Relaxed structures from a DFT study of a free-standing (111) film of 5 cation layers cut from monoclinic (P21/c) HfO2; at +3% biaxial strain, bare

They can include metastable forms, forms that only their symmetry keeps from distorting, and reference structures, such as a clean host or a free molecule. Many lattices were held, and may come from another functional. Learned potentials proposed many of the starting structures, and made any amorphous part.

A bulk crystal (HfO2), relaxed in r2SCAN+rVV10 with the lattice of the film's plane held:
{"group": "P-1", "cell": {"a": 5.182, "b": 5.232, "c": 5.325, "alpha": 92.05, "beta": 101.1, "gamma": 91.83}, "sites": [["Hf", "2i", 0.2709, 0.4535, 0.7066], ["Hf", "2i", 0.2806, 0.0416, 0.2074], ["O", "2i", 0.0649, 0.3295, 0.3438], ["O", "2i", 0.0668, 0.1705, 0.8484], ["O", "2i", 0.4484, 0.744, 0.9788], ["O", "2i", 0.4535, 0.7567, 0.4761]]}

A film (20 Hf and 40 O atoms), relaxed in r2SCAN+rVV10:
60
Lattice="7.4799 0 0 -3.1977 6.8922 0 0 0 27.1" pbc="T T F"
O -0.941 6.194 7.006
O -0.095 1.099 7.306
O 1.995 5.43 7.277
O 3.638 2.115 7.473
Hf 1.891 1.026 7.886
Hf 5.649 0.494 8.004
Hf 3.457 4.074 8.223
Hf 0.099 4.961 8.17
O 1.497 3.25 8.589
O -1.911 4.146 8.559
O 0.417 6.763 9.061
O 3.443 6.046 9.196
O 5.853 1.596 9.699
O 1.37 0.927 9.9
O 3.573 3.449 10.132
O 0.04 4.463 10.303
Hf 5.649 3.446 10.544
Hf 1.604 2.939 10.721
Hf 6.96 0.193 10.911
Hf -0.233 6.625 11.037
O -2.157 5.623 11.325
O 1.81 6.628 11.482
O -0.216 2.208 11.682
O 2.737 1.548 11.919
O 2.089 4.007 12.419
O 5.059 3.306 12.618
O -0.157 5.769 12.934
O 3.807 6.772 13.059
Hf 1.887 5.788 13.382
Hf -2.117 5.275 13.471
Hf 3.173 2.593 13.629
Hf -0.832 2.08 13.718
O 4.729 1.096 14.041
O 1.213 2.099 14.166
O 3.477 4.563 14.483
O -1.033 3.861 14.681
O -1.681 6.32 15.181
O 1.271 5.66 15.418
O 6.726 1.24 15.618
O 3.214 2.245 15.775
Hf 1.29 1.243 16.063
Hf 4.774 0.783 16.189
Hf -0.548 4.929 16.379
Hf 2.887 4.422 16.556
O 1.016 3.404 16.797
O 4.963 4.419 16.968
O 2.883 0.049 17.2
O 2.683 6.271 17.401
O 5.093 1.822 17.904
O 0.638 1.105 18.039
O 2.967 3.722 18.542
O -0.441 4.617 18.511
Hf 0.956 2.906 18.93
Hf 5.079 3.794 18.877
Hf 6.084 0.482 19.096
Hf -0.835 6.841 19.214
O -2.581 5.752 19.629
O -0.939 2.437 19.823
O 1.151 6.768 19.795
O 1.997 1.673 20.094
